Relaxed structures: I41/amd Mo2N(101) on C2/c Ta2O5(110)

4 cells of Mo2N(101) on 2 of Ta2O5(110), with [13-1] along [1-12]; the film is strained by +0.5% and −4.6% in the plane and +2.1% along its normal. The learned potential PET-MAD placed the film on the substrate, for up to three pairs of terminations. DFT then relaxed up to 6 Å on each side of the interface, with the rest of the substrate held and the rest of the film rigid, and the same atoms of each slab alone.

The interface (64 Mo, 32 N, 80 O and 32 Ta atoms), relaxed in r2SCAN+rVV10:
208
Lattice="3.9259 6.6548 0 -7.0959 6.6548 0 0 0 46.08" pbc="T T F"
O -4.446 6.513 6.601
O 1.065 6.514 6.601
O -3.42 3.45 6.734
O -5.005 10.105 6.734
Ta -4.952 8.278 7.247
Ta 0.559 8.278 7.247
O -0.37 3.926 7.655
O -1.955 10.581 7.655
O 0.434 1.407 7.754
Ta -4.222 5.003 7.843
Ta 1.289 5.003 7.843
O -1.151 8.062 7.754
O -3.758 8.418 8.611
O 1.752 8.418 8.611
O -2.66 5.627 8.691
O 2.851 5.627 8.691
Ta -0.527 2.69 9.077
Ta -2.112 9.345 9.077
O -5.375 5.959 9.167
O 0.136 5.959 9.167
O 1.294 3.523 9.503
O -0.291 10.177 9.503
O -1.499 3.858 10.237
Ta -1.422 6.007 10.212
O -3.084 10.512 10.237
Ta -3.007 12.662 10.212
O -0.115 1.186 10.315
O -1.7 7.841 10.315
O -4.534 8.22 11.235
O 0.977 8.22 11.235
Ta -3.314 3.437 11.281
O -3.206 5.546 11.333
O 2.304 5.546 11.333
Ta -4.899 10.092 11.281
O -5.976 5.787 12.013
O -0.465 5.787 12.013
O 0.659 3.413 12.273
O -0.926 10.068 12.273
Ta -4.188 6.854 12.499
Ta 1.323 6.854 12.499
O -2.096 3.611 12.782
O -3.681 10.266 12.782
O -2.659 7.561 13.251
O 2.852 7.561 13.251
Ta -0.567 4.319 13.535
Ta -2.152 10.973 13.535
O -5.414 7.76 13.76
O 0.097 7.76 13.76
O -4.29 5.385 14.02
O 1.221 5.385 14.02
O -1.535 5.638 14.668
O -3.12 12.293 14.668
Ta 0.153 1.094 14.793
O -0.207 2.971 14.842
Ta -1.432 7.749 14.793
O -1.792 9.626 14.842
O -2.963 3.305 15.698
Ta -3.323 5.182 15.747
Ta 2.188 5.182 15.747
O -4.548 9.96 15.698
O -3.22 7.293 15.872
O 2.291 7.293 15.872
O -5.976 7.546 16.52
O -0.465 7.546 16.52
O -4.852 5.171 16.78
O 0.659 5.171 16.78
Ta -4.187 8.612 17.006
Ta 1.323 8.612 17.006
O -2.096 5.37 17.289
O -3.681 12.025 17.289
O -1.074 2.665 17.758
O -2.659 9.319 17.758
Ta -6.078 6.077 18.041
Ta -0.568 6.077 18.041
O 1.682 2.863 18.267
O 0.097 9.518 18.267
O -4.29 7.144 18.527
O 1.221 7.144 18.527
O 0.046 0.732 19.197
O -1.555 7.379 19.182
Ta 0.177 2.871 19.299
Ta -1.448 9.507 19.268
O -1.831 11.379 19.335
O -0.242 4.734 19.356
O -1.622 2.414 20.337
O 2.516 5.01 20.334
Ta 2.24 6.827 20.253
Ta -3.37 6.917 20.305
O -3.178 5.056 20.367
O -3.217 9.088 20.386
O 1.05 2.791 21.048
O -0.499 9.333 20.994
O -4.94 6.966 21.302
O 0.692 6.818 21.354
Ta -2.557 3.56 21.467
Ta -4.074 10.259 21.668
O -0.549 0.555 21.775
O -2.124 7.178 21.772
O -1.333 4.664 22.318
O -2.569 11.097 22.351
Ta -0.524 7.856 22.468
Ta -6.099 7.91 22.584
O -4.411 8.89 22.93
O 1.067 9.074 22.929
O 2.098 4.742 23.254
O 0.024 2.765 23.524
Ta 0.224 4.744 23.507
O -1.485 9.156 23.571
O -5.976 6.587 24.013
O -0.32 6.678 24.077
Ta -1.885 10.972 24.204
O -3.948 4.908 24.391
Mo -0.959 2.817 25.329
Mo 2.653 4.72 25.351
Mo -0.951 8.359 25.394
Mo -4.504 6.647 25.505
Mo 0.025 0.275 26.02
Mo -3.402 3.661 26.006
Mo 0.086 5.297 26.053
Mo -3.305 8.785 26.24
Mo 1.273 2.807 26.947
N -0.606 2.013 27.127
N -4.07 5.353 27.065
N -0.442 7.088 27.051
Mo -2.039 11.173 27.08
Mo 1.381 7.945 27.223
N -4.034 10.516 27.189
Mo -2.319 6.328 27.355
N 0.59 4.571 27.908
N -2.797 12.935 27.967
N -3.197 3.093 28.058
Mo -4.817 7.088 28.11
Mo -1.311 3.802 28.168
Mo 2.398 5.562 28.172
N -3.017 8.124 28.157
Mo -1.065 8.811 28.211
Mo -0.285 1.276 29.112
Mo -0.081 6.205 29.109
Mo -3.83 4.733 29.169
Mo -3.651 9.791 29.183
Mo 0.935 3.751 29.914
Mo 1.149 8.69 29.95
Mo -2.597 7.045 29.993
Mo -2.438 12.059 29.961
Mo -1.569 4.496 30.823
Mo 2.167 6.16 30.823
Mo -5.117 7.823 30.823
Mo -1.381 9.487 30.823
N 0.063 0.447 31.036
N -3.485 3.774 31.036
N 0.252 5.438 31.036
N -3.296 8.765 31.036
N 1.309 2.862 31.847
N -2.239 6.19 31.847
N 1.498 7.853 31.847
N -2.05 11.181 31.847
Mo -0.607 2.145 32.05
Mo -4.155 5.473 32.05
Mo -0.418 7.136 32.05
Mo -3.966 10.464 32.05
Mo 0.647 4.537 32.932
Mo -2.901 7.864 32.932
Mo 0.835 9.528 32.932
Mo -2.713 12.855 32.932
Mo -1.878 5.232 33.776
Mo 1.859 6.896 33.776
Mo -5.426 8.56 33.776
Mo -1.689 10.223 33.776
Mo -0.816 2.63 34.65
Mo -4.364 5.957 34.65
Mo -0.627 7.621 34.65
Mo -4.175 10.948 34.65
N 0.994 3.598 34.858
N -2.554 6.926 34.858
N 1.183 8.589 34.858
N -2.365 11.917 34.858
N -1.485 4.355 35.664
N 2.251 6.019 35.664
N -5.033 7.682 35.664
N -1.296 9.346 35.664
Mo 0.122 0.352 35.833
Mo -3.426 3.679 35.833
Mo 0.311 5.343 35.833
Mo -3.237 8.67 35.833
Mo 1.375 2.731 36.745
Mo -2.173 6.058 36.745
Mo 1.564 7.722 36.745
Mo -1.984 11.049 36.745
Mo -1.14 3.445 37.611
Mo 2.597 5.109 37.611
Mo -4.688 6.772 37.611
Mo -0.951 8.436 37.611
Mo -0.118 0.964 38.478
Mo -3.666 4.291 38.478
Mo 0.071 5.955 38.478
Mo -3.477 9.283 38.478
N -1.755 5.044 38.677
N 1.982 6.708 38.677
N -5.303 8.372 38.677
N -1.566 10.035 38.677
Mo 1.063 3.434 39.295
Mo -2.485 6.762 39.295
Mo 1.252 8.425 39.295
Mo -2.296 11.753 39.295
N -0.81 2.612 39.531
N -4.358 5.939 39.531
N -0.621 7.603 39.531
N -4.169 10.93 39.531

The strained slab of I41/amd Mo2N(101) alone (64 Mo and 32 N atoms), relaxed in r2SCAN+rVV10:
96
Lattice="3.9259 6.6548 0 -7.0959 6.6548 0 0 0 28" pbc="T T F"
Mo -1.217 9.126 6.927
Mo -1.277 4.057 7.002
Mo 2.663 5.032 7.118
Mo -4.669 6.728 7.103
N -0.678 2.291 7.338
Mo -0.007 0.505 7.785
Mo -3.597 8.947 7.802
Mo -3.63 4.139 7.908
N -0.441 7.7 7.936
Mo 0.303 5.81 7.98
Mo 0.966 3.053 8.597
Mo 1.535 8.306 8.601
Mo -2.189 6.549 8.671
Mo -2.135 11.32 8.652
N -4.147 10.735 8.833
N -4.241 5.879 8.859
N -3.061 8.203 9.649
N -3.228 3.194 9.706
N 0.576 4.778 9.69
N -6.731 6.44 9.658
Mo -1.334 3.993 9.847
Mo 2.337 5.838 9.829
Mo -4.999 7.537 9.819
Mo -1.109 8.843 9.764
Mo -0.365 1.49 10.72
Mo -3.907 4.934 10.743
Mo -0.179 6.492 10.738
Mo -3.672 9.893 10.738
Mo 1.081 8.859 11.527
Mo 0.903 3.861 11.552
Mo -2.639 7.228 11.555
Mo -2.44 12.226 11.568
Mo -1.616 4.658 12.431
Mo 2.121 6.322 12.431
Mo -5.164 7.986 12.431
Mo -1.427 9.649 12.431
N 0.017 0.609 12.643
N -3.531 3.937 12.643
N 0.206 5.6 12.643
N -3.343 8.928 12.643
N 1.262 3.025 13.455
N -2.285 6.352 13.455
N 1.451 8.016 13.455
N -2.096 11.343 13.455
Mo -0.653 2.308 13.658
Mo -4.201 5.635 13.658
Mo -0.464 7.299 13.658
Mo -4.012 10.626 13.658
Mo -3.137 3.035 14.539
Mo 0.6 4.699 14.539
Mo -6.685 6.363 14.539
Mo -2.948 8.027 14.539
Mo -1.925 5.395 15.383
Mo 1.812 7.059 15.383
Mo -5.472 8.722 15.383
Mo -1.736 10.386 15.383
Mo -0.862 2.792 16.257
Mo -4.41 6.12 16.257
Mo -0.673 7.784 16.257
Mo -4.221 11.111 16.257
N 0.948 3.761 16.465
N -2.6 7.088 16.465
N 1.137 8.752 16.465
N -2.411 12.079 16.465
N -1.532 4.517 17.272
N 2.205 6.181 17.272
N -5.079 7.845 17.272
N -1.343 9.509 17.272
Mo 0.076 0.514 17.441
Mo -3.472 3.841 17.441
Mo 0.265 5.505 17.441
Mo -3.283 8.832 17.441
Mo 1.329 2.893 18.353
Mo -2.219 6.22 18.353
Mo 1.518 7.884 18.353
Mo -2.03 11.211 18.353
Mo -1.186 3.607 19.219
Mo 2.551 5.271 19.219
Mo -4.734 6.935 19.219
Mo -0.997 8.598 19.219
Mo -0.165 1.126 20.086
Mo -3.713 4.454 20.086
Mo 0.024 6.118 20.086
Mo -3.524 9.445 20.086
N -1.801 5.207 20.284
N 1.936 6.87 20.284
N -5.349 8.534 20.284
N -1.612 10.198 20.284
Mo 1.017 3.597 20.902
Mo -2.531 6.924 20.902
Mo 1.206 8.588 20.902
Mo -2.342 11.915 20.902
N -0.856 2.774 21.138
N -4.404 6.102 21.138
N -0.667 7.765 21.138
N -4.215 11.093 21.138

The interface (64 Mo, 32 N, 80 O and 32 Ta atoms), relaxed in r2SCAN+rVV10:
208
Lattice="3.9259 6.6548 0 -7.0959 6.6548 0 0 0 48" pbc="T T F"
O -4.446 6.513 7.382
O 1.065 6.514 7.382
O -3.42 3.45 7.515
O -5.005 10.105 7.515
Ta -4.952 8.278 8.028
Ta 0.559 8.278 8.028
O -0.37 3.926 8.436
O -1.955 10.581 8.436
O 0.434 1.407 8.535
O -1.151 8.062 8.535
Ta -4.222 5.003 8.624
Ta 1.289 5.003 8.624
O -3.758 8.418 9.392
O 1.752 8.418 9.392
O -2.66 5.627 9.472
O 2.851 5.627 9.472
Ta -0.527 2.69 9.857
O -5.375 5.959 9.948
O 0.136 5.959 9.948
Ta -2.112 9.345 9.857
O 1.294 3.523 10.284
O -0.291 10.177 10.284
O -1.499 3.858 11.018
Ta -1.422 6.007 10.993
O -3.084 10.512 11.018
Ta -3.007 12.662 10.993
O -0.115 1.186 11.095
O -1.7 7.841 11.095
O -4.534 8.22 12.015
O 0.977 8.22 12.015
Ta -3.314 3.437 12.062
O -3.206 5.546 12.114
O 2.304 5.546 12.114
Ta -4.899 10.092 12.062
O -5.976 5.787 12.794
O -0.465 5.787 12.794
O 0.659 3.413 13.054
O -0.926 10.068 13.054
Ta -4.188 6.854 13.28
Ta 1.323 6.854 13.28
O -2.096 3.611 13.563
O -3.681 10.266 13.563
O -2.659 7.561 14.032
O 2.852 7.561 14.032
Ta -0.567 4.319 14.316
Ta -2.152 10.973 14.316
O -5.414 7.76 14.541
O 0.097 7.76 14.541
O -4.29 5.385 14.801
O 1.221 5.385 14.801
O -1.535 5.638 15.449
O -3.12 12.293 15.449
Ta 0.153 1.094 15.574
O -0.207 2.971 15.623
Ta -1.432 7.749 15.574
O -1.792 9.626 15.623
O -2.963 3.305 16.479
Ta -3.323 5.182 16.528
Ta 2.188 5.182 16.528
O -4.548 9.96 16.479
O -3.22 7.293 16.653
O 2.291 7.293 16.653
O -5.976 7.546 17.301
O -0.465 7.546 17.301
O -4.852 5.171 17.561
O 0.659 5.171 17.561
Ta -4.187 8.612 17.787
Ta 1.323 8.612 17.787
O -2.096 5.37 18.07
O -3.681 12.025 18.07
O -1.074 2.665 18.539
O -2.659 9.319 18.539
Ta -6.078 6.077 18.822
Ta -0.568 6.077 18.822
O 1.682 2.863 19.048
O 0.097 9.518 19.048
O -4.29 7.144 19.308
O 1.221 7.144 19.308
O 0.026 0.732 19.959
O -1.543 7.39 19.966
Ta 0.147 2.862 20.053
O -0.233 4.726 20.131
Ta -1.443 9.525 20.074
O -1.819 11.388 20.119
Ta 2.217 6.854 21.03
O 2.417 5.008 21.058
O -3.005 5.066 21.094
Ta -3.277 6.909 21.072
O -1.611 2.447 21.171
O -3.234 9.07 21.151
O 1.056 2.594 21.815
O -0.511 9.482 21.821
O 0.598 7.03 21.908
O -4.874 6.767 22.118
Ta -2.529 3.614 22.344
Ta -4.24 10.241 22.391
O -2.097 7.163 22.582
O 3.386 7.15 22.584
O -2.698 11.186 22.964
O -1.093 4.51 23.149
Ta -6.013 7.775 23.286
Ta -0.48 7.883 23.277
O 1.732 4.553 23.728
O -4.34 8.814 23.664
O 1.082 9.022 23.725
O -3.576 4.831 24.027
O -1.598 9.241 24.348
O 0.204 6.575 24.43
Ta -1.434 11.265 24.366
O 0.182 2.466 24.509
Ta 0.123 4.432 24.627
O -5.895 6.498 24.953
N -1.162 5.486 26.141
Mo -2.743 9.145 26.066
Mo -2.968 4.575 26.262
N 2.503 7.396 26.284
N -4.69 8.998 26.337
N -1.176 10.714 26.287
Mo 0.445 1.536 26.365
Mo 0.743 6.407 26.416
Mo -1.877 7.177 27.187
Mo -2.099 2.382 27.312
Mo 1.768 3.996 27.299
Mo -5.654 5.763 27.261
Mo -0.716 4.594 27.989
Mo -0.69 9.592 27.974
Mo 2.942 6.399 28.096
Mo -4.384 7.964 28.119
Mo -3.291 5.322 28.784
Mo 0.251 2.095 28.916
Mo 0.385 7.103 28.949
Mo -3.1 10.399 28.97
N -1.287 11.352 29.033
N -1.48 6.251 29.097
N 2.231 8.062 29.145
N -5.032 9.699 29.14
N -0.409 3.774 29.987
N -3.927 6.999 29.96
N -0.253 8.839 29.967
N -3.781 12.102 30.006
Mo -5.886 6.398 30.142
Mo -2.13 8.031 30.118
Mo -2.352 3.104 30.18
Mo 1.39 4.758 30.172
Mo -1.101 5.468 31.032
Mo 2.615 7.159 31.045
Mo -4.614 8.752 30.996
Mo -0.958 10.488 31.061
Mo -0.105 2.96 31.893
Mo -3.652 6.287 31.893
Mo 0.084 7.951 31.893
Mo -3.463 11.278 31.893
Mo -2.59 3.685 32.767
Mo 1.147 5.348 32.767
Mo -6.138 7.012 32.767
Mo -2.401 8.676 32.767
N -0.769 4.627 32.98
N 2.968 6.291 32.98
N -4.317 7.954 32.98
N -0.58 9.618 32.98
N 0.288 2.051 33.792
N -3.26 5.379 33.792
N 0.477 7.042 33.792
N -3.071 10.37 33.792
Mo -1.438 6.325 33.995
Mo 2.298 7.989 33.995
Mo -4.986 9.653 33.995
Mo -1.249 11.316 33.995
Mo -0.374 3.726 34.876
Mo -3.922 7.053 34.876
Mo -0.185 8.717 34.876
Mo -3.733 12.044 34.876
Mo 0.588 1.286 35.759
Mo -2.959 4.613 35.759
Mo 0.777 6.277 35.759
Mo -2.77 9.604 35.759
Mo -1.9 2.007 36.584
Mo 1.837 3.67 36.584
Mo -5.448 5.334 36.584
Mo -1.711 6.998 36.584
N -0.09 2.973 36.824
N -3.638 6.301 36.824
N 0.099 7.964 36.824
N -3.449 11.292 36.824
N -2.56 3.7 37.669
N 1.177 5.364 37.669
N -6.108 7.027 37.669
N -2.371 8.691 37.669
Mo -0.752 4.665 37.886
Mo 2.985 6.329 37.886
Mo -4.3 7.993 37.886
Mo -0.563 9.656 37.886
Mo 0.275 2.115 38.723
Mo -3.273 5.443 38.723
Mo 0.464 7.106 38.723
Mo -3.084 10.434 38.723
Mo -2.201 2.75 39.514
Mo 1.536 4.414 39.514
Mo -5.749 6.077 39.514
Mo -2.012 7.741 39.514
Mo -1.058 5.411 40.361
Mo 2.678 7.074 40.361
Mo -4.606 8.738 40.361
Mo -0.869 10.402 40.361
N -2.806 4.335 40.59
N 0.931 5.998 40.59
N -6.354 7.662 40.59
N -2.617 9.326 40.59

The strained slab of I41/amd Mo2N(101) alone (64 Mo and 32 N atoms), relaxed in r2SCAN+rVV10:
96
Lattice="3.9259 6.6548 0 -7.0959 6.6548 0 0 0 28" pbc="T T F"
N -1.228 5.651 6.794
N 2.509 7.314 6.794
N -4.776 8.978 6.794
N -1.039 10.642 6.794
Mo 0.527 1.325 7.009
Mo -3.021 4.652 7.009
Mo 0.716 6.316 7.009
Mo -2.832 9.643 7.009
Mo -2.04 2.266 7.891
Mo 1.697 3.93 7.891
Mo -5.588 5.594 7.891
Mo -1.851 7.257 7.891
Mo -0.762 4.557 8.62
Mo 2.975 6.221 8.62
Mo -4.309 7.885 8.62
Mo -0.572 9.548 8.62
Mo 0.278 1.975 9.445
Mo -3.27 5.302 9.445
Mo 0.467 6.966 9.445
Mo -3.081 10.293 9.445
N -1.451 6.253 9.7
N 2.286 7.916 9.7
N -4.999 9.58 9.7
N -1.262 11.244 9.7
N -0.385 3.674 10.552
N -3.933 7.001 10.552
N -0.196 8.665 10.552
N -3.744 11.992 10.552
Mo -2.316 2.993 10.755
Mo 1.421 4.656 10.755
Mo -5.864 6.32 10.755
Mo -2.127 7.984 10.754
Mo -1.079 5.368 11.632
Mo 2.658 7.032 11.632
Mo -4.627 8.696 11.632
Mo -0.89 10.359 11.632
Mo -0.103 2.932 12.506
Mo -3.651 6.259 12.506
Mo 0.086 7.923 12.506
Mo -3.462 11.25 12.506
Mo -2.589 3.657 13.38
Mo 1.148 5.321 13.38
Mo -6.136 6.984 13.38
Mo -2.4 8.648 13.38
N -0.767 4.599 13.593
N 2.97 6.263 13.593
N -4.315 7.926 13.593
N -0.578 9.59 13.593
N 0.29 2.023 14.405
N -3.258 5.351 14.405
N 0.479 7.014 14.405
N -3.069 10.342 14.405
Mo -1.437 6.297 14.608
Mo 2.3 7.961 14.608
Mo -4.985 9.625 14.608
Mo -1.248 11.288 14.608
Mo -0.373 3.698 15.489
Mo -3.92 7.025 15.489
Mo -0.184 8.689 15.489
Mo -3.732 12.016 15.489
Mo 0.59 1.258 16.372
Mo -2.958 4.586 16.372
Mo 0.779 6.249 16.372
Mo -2.769 9.577 16.372
Mo -1.899 1.979 17.197
Mo 1.838 3.642 17.197
Mo -5.446 5.306 17.197
Mo -1.71 6.97 17.197
N -0.088 2.945 17.437
N -3.636 6.273 17.437
N 0.101 7.936 17.437
N -3.447 11.264 17.437
N -2.558 3.672 18.282
N 1.179 5.336 18.282
N -6.106 7 18.282
N -2.369 8.663 18.282
Mo -0.751 4.637 18.499
Mo 2.986 6.301 18.499
Mo -4.299 7.965 18.499
Mo -0.562 9.629 18.499
Mo 0.277 2.087 19.335
Mo -3.271 5.415 19.335
Mo 0.466 7.078 19.335
Mo -3.082 10.406 19.335
Mo -2.199 2.722 20.127
Mo 1.538 4.386 20.127
Mo -5.747 6.049 20.127
Mo -2.01 7.713 20.127
Mo -1.057 5.383 20.973
Mo 2.68 7.046 20.973
Mo -4.605 8.71 20.973
Mo -0.868 10.374 20.973
N -2.805 4.307 21.203
N 0.932 5.97 21.203
N -6.353 7.634 21.203
N -2.616 9.298 21.203

The interface (64 Mo, 32 N, 80 O and 32 Ta atoms), relaxed in r2SCAN+rVV10:
208
Lattice="3.9259 6.6548 0 -7.0959 6.6548 0 0 0 46.08" pbc="T T F"
O -4.446 6.513 6.541
O 1.065 6.514 6.541
O -3.42 3.45 6.674
O -5.005 10.105 6.674
Ta -4.952 8.278 7.188
Ta 0.559 8.278 7.188
O -0.37 3.926 7.595
O -1.955 10.581 7.595
O 0.434 1.407 7.694
O -1.151 8.062 7.694
Ta -4.222 5.003 7.784
Ta 1.289 5.003 7.784
O -2.66 5.627 8.631
O 2.851 5.627 8.631
O -3.758 8.418 8.551
O 1.752 8.418 8.551
Ta -0.527 2.69 9.017
Ta -2.112 9.345 9.017
O -5.375 5.959 9.107
O 0.136 5.959 9.107
O 1.294 3.523 9.443
O -0.291 10.177 9.443
O -1.499 3.858 10.177
Ta -1.422 6.007 10.152
O -3.084 10.512 10.177
Ta -3.007 12.662 10.152
O -0.115 1.186 10.255
O -1.7 7.841 10.255
Ta -3.314 3.437 11.221
O -4.534 8.22 11.175
O 0.977 8.22 11.175
Ta -4.899 10.092 11.221
O -3.206 5.546 11.273
O 2.304 5.546 11.273
O -5.976 5.787 11.953
O -0.465 5.787 11.953
O 0.659 3.413 12.213
O -0.926 10.068 12.213
Ta -4.188 6.854 12.439
Ta 1.323 6.854 12.439
O -2.096 3.611 12.722
O -3.681 10.266 12.722
O -2.659 7.561 13.191
O 2.852 7.561 13.191
Ta -0.567 4.319 13.475
Ta -2.152 10.973 13.475
O -5.414 7.76 13.7
O 0.097 7.76 13.7
O -4.29 5.385 13.96
O 1.221 5.385 13.96
O -1.535 5.638 14.608
O -3.12 12.293 14.608
Ta 0.153 1.094 14.733
Ta -1.432 7.749 14.733
O -0.207 2.971 14.782
O -1.792 9.626 14.782
O -2.963 3.305 15.639
O -4.548 9.96 15.639
Ta -3.323 5.182 15.688
Ta 2.188 5.182 15.688
O -3.22 7.293 15.812
O 2.291 7.293 15.812
O -5.976 7.546 16.46
O -0.465 7.546 16.46
O -4.852 5.171 16.72
O 0.659 5.171 16.72
Ta -4.187 8.612 16.946
Ta 1.323 8.612 16.946
O -2.096 5.37 17.229
O -3.681 12.025 17.229
O -1.074 2.665 17.698
O -2.659 9.319 17.698
Ta -6.078 6.077 17.982
Ta -0.568 6.077 17.982
O 1.682 2.863 18.207
O 0.097 9.518 18.207
O -4.29 7.144 18.467
O 1.221 7.144 18.467
O 0.04 0.73 19.122
O -1.551 7.395 19.118
Ta 0.147 2.863 19.227
Ta -1.434 9.514 19.216
O -0.227 4.728 19.277
O -1.82 11.382 19.287
O -3.037 5.028 20.188
Ta -3.312 6.868 20.207
Ta 2.227 6.871 20.216
O -1.647 2.399 20.282
O 2.447 5.027 20.283
O -3.222 9.111 20.329
O 1.043 2.785 21.001
O -0.521 9.314 20.971
O -4.899 6.985 21.141
O 0.646 6.842 21.269
Ta -2.581 3.591 21.486
Ta -4.155 10.231 21.531
O 3.397 7.147 21.716
O -2.109 7.194 21.729
O -1.026 4.464 22.113
O -2.723 11.157 22.296
Ta -0.498 7.816 22.451
Ta -6.05 7.88 22.479
O -3.725 4.693 22.771
O 1.165 8.911 22.848
O -4.45 8.974 22.907
O 1.907 4.733 23.35
O -0.081 2.449 23.644
Ta -1.357 11.112 23.63
Ta 0.075 4.545 23.656
O -5.522 6.561 23.698
O -1.377 9.152 23.742
O -0.441 6.476 23.957
Mo -1.413 2.73 25.238
Mo 2.442 4.595 25.478
N -3.069 7.092 25.498
Mo -1.239 7.927 25.543
N -2.779 11.909 25.469
N 0.459 3.917 25.599
N 0.716 8.712 25.555
Mo -4.896 6.196 25.686
N -1.969 4.443 26.303
N 1.688 6.228 26.406
N -5.655 8.045 26.443
Mo -0.308 0.379 26.472
Mo -3.913 3.789 26.546
Mo -3.757 8.784 26.543
N -1.879 9.606 26.48
Mo -0.239 5.58 26.611
Mo 0.814 3.059 27.393
Mo -2.703 6.163 27.356
Mo 0.997 7.917 27.418
Mo -2.549 11.26 27.421
Mo -1.661 3.675 28.221
Mo -1.422 8.539 28.216
Mo 2.085 5.284 28.268
Mo -5.2 6.941 28.265
Mo -0.599 1.028 29.121
Mo -4.153 4.347 29.162
Mo -0.427 6.031 29.16
Mo -3.989 9.367 29.174
N 1.409 6.962 29.347
N -5.901 8.633 29.301
N -2.13 10.238 29.308
N -2.348 5.323 29.36
N -1.283 2.724 30.189
N 2.457 4.408 30.209
N -4.813 6.069 30.184
N -1.101 7.729 30.188
Mo 0.538 3.681 30.3
Mo 0.724 8.687 30.322
Mo -2.807 11.989 30.295
Mo -3.019 7.032 30.363
Mo -1.96 4.459 31.236
Mo 1.777 6.123 31.236
Mo -5.508 7.787 31.236
Mo -1.771 9.45 31.236
Mo -0.937 1.827 32.08
Mo -4.485 5.155 32.08
Mo -0.748 6.819 32.08
Mo -4.296 10.146 32.08
Mo 0.314 4.216 32.954
Mo -3.234 7.544 32.954
Mo 0.503 9.207 32.954
Mo -3.045 12.535 32.954
N -1.602 3.495 33.167
N 2.135 5.158 33.167
N -5.15 6.822 33.167
N -1.413 8.486 33.167
N -0.545 0.919 33.979
N -4.093 4.246 33.979
N -0.356 5.91 33.979
N -3.904 9.238 33.979
Mo -2.271 5.193 34.181
Mo 1.466 6.857 34.181
Mo -5.819 8.52 34.181
Mo -2.082 10.184 34.181
Mo -1.224 2.62 35.031
Mo 2.513 4.284 35.031
Mo -4.772 5.948 35.031
Mo -1.035 7.612 35.031
Mo -0.044 5.118 35.949
Mo 3.693 6.781 35.949
Mo -3.592 8.445 35.949
Mo 0.145 10.109 35.949
Mo 1.012 2.525 36.747
Mo -2.536 5.852 36.747
Mo 1.201 7.516 36.747
Mo -2.347 10.843 36.747
N -0.934 1.87 36.952
N -4.482 5.198 36.952
N -0.746 6.861 36.952
N -4.293 10.189 36.952
N 0.369 4.171 37.887
N -3.179 7.499 37.887
N 0.558 9.162 37.887
N -2.99 12.49 37.887
Mo -1.607 3.587 38.163
Mo 2.13 5.25 38.163
Mo -5.155 6.914 38.163
Mo -1.418 8.578 38.163
Mo -0.549 0.996 38.711
Mo -4.097 4.323 38.711
Mo -0.36 5.987 38.711
Mo -3.908 9.314 38.711
Mo 0.786 3.032 39.514
Mo -2.762 6.359 39.514
Mo 0.975 8.023 39.514
Mo -2.573 11.351 39.514

The strained slab of I41/amd Mo2N(101) alone (64 Mo and 32 N atoms), relaxed in r2SCAN+rVV10:
96
Lattice="3.9259 6.6548 0 -7.0959 6.6548 0 0 0 28" pbc="T T F"
N 0.78 3.792 6.997
N -2.768 7.12 6.996
N 0.969 8.784 6.997
N -2.579 12.111 6.997
Mo -1.099 2.977 7.219
Mo 2.638 4.641 7.219
Mo -4.646 6.304 7.219
Mo -0.91 7.968 7.219
N -1.817 4.716 7.896
N 1.92 6.38 7.896
N -5.365 8.043 7.896
N -1.628 9.707 7.896
Mo -0.101 0.503 8.037
Mo -3.649 3.831 8.037
Mo 0.088 5.494 8.037
Mo -3.46 8.822 8.037
Mo 1.107 3.032 8.917
Mo -2.441 6.359 8.917
Mo 1.296 8.023 8.917
Mo -2.252 11.351 8.917
Mo -1.379 3.663 9.818
Mo 2.358 5.327 9.818
Mo -4.927 6.991 9.818
Mo -1.19 8.655 9.818
Mo -0.316 1.031 10.702
Mo -3.864 4.359 10.702
Mo -0.127 6.022 10.702
Mo -3.675 9.35 10.702
N -2.073 5.374 10.83
N 1.663 7.038 10.83
N -5.621 8.702 10.83
N -1.885 10.365 10.83
N -0.987 2.75 11.696
N -4.535 6.078 11.696
N -0.798 7.741 11.696
N -4.346 11.069 11.696
Mo 0.799 3.778 11.785
Mo -2.749 7.105 11.785
Mo 0.988 8.769 11.785
Mo -2.56 12.096 11.785
Mo -1.678 4.493 12.739
Mo 2.059 6.157 12.739
Mo -5.226 7.821 12.739
Mo -1.489 9.484 12.739
Mo -0.655 1.861 13.583
Mo -4.203 5.189 13.583
Mo -0.466 6.852 13.583
Mo -4.014 10.18 13.583
Mo 0.597 4.25 14.457
Mo -2.951 7.577 14.457
Mo 0.786 9.241 14.457
Mo -2.762 12.569 14.457
N -1.319 3.528 14.67
N 2.418 5.192 14.67
N -4.867 6.856 14.67
N -1.13 8.52 14.67
N -0.262 0.953 15.482
N -3.81 4.28 15.482
N -0.073 5.944 15.482
N -3.621 9.271 15.482
Mo -1.988 5.227 15.685
Mo 1.748 6.89 15.685
Mo -5.537 8.554 15.685
Mo -1.8 10.218 15.685
Mo -0.941 2.654 16.534
Mo -4.489 5.982 16.534
Mo -0.752 7.645 16.534
Mo -4.3 10.973 16.534
Mo 0.05 0.16 17.452
Mo -3.498 3.488 17.452
Mo 0.239 5.152 17.452
Mo -3.309 8.479 17.452
Mo 1.295 2.559 18.251
Mo -2.253 5.886 18.251
Mo 1.484 7.55 18.251
Mo -2.064 10.877 18.251
N -0.652 1.904 18.456
N -4.2 5.232 18.456
N -0.463 6.895 18.456
N -4.011 10.223 18.456
N 0.651 4.205 19.391
N -2.897 7.532 19.391
N 0.84 9.196 19.391
N -2.708 12.524 19.391
Mo -1.325 3.62 19.667
Mo 2.412 5.284 19.667
Mo -4.873 6.948 19.667
Mo -1.136 8.612 19.667
Mo -0.267 1.03 20.214
Mo -3.815 4.357 20.214
Mo -0.078 6.021 20.214
Mo -3.626 9.348 20.214
Mo 1.069 3.066 21.018
Mo -2.479 6.393 21.018
Mo 1.258 8.057 21.018
Mo -2.29 11.384 21.018
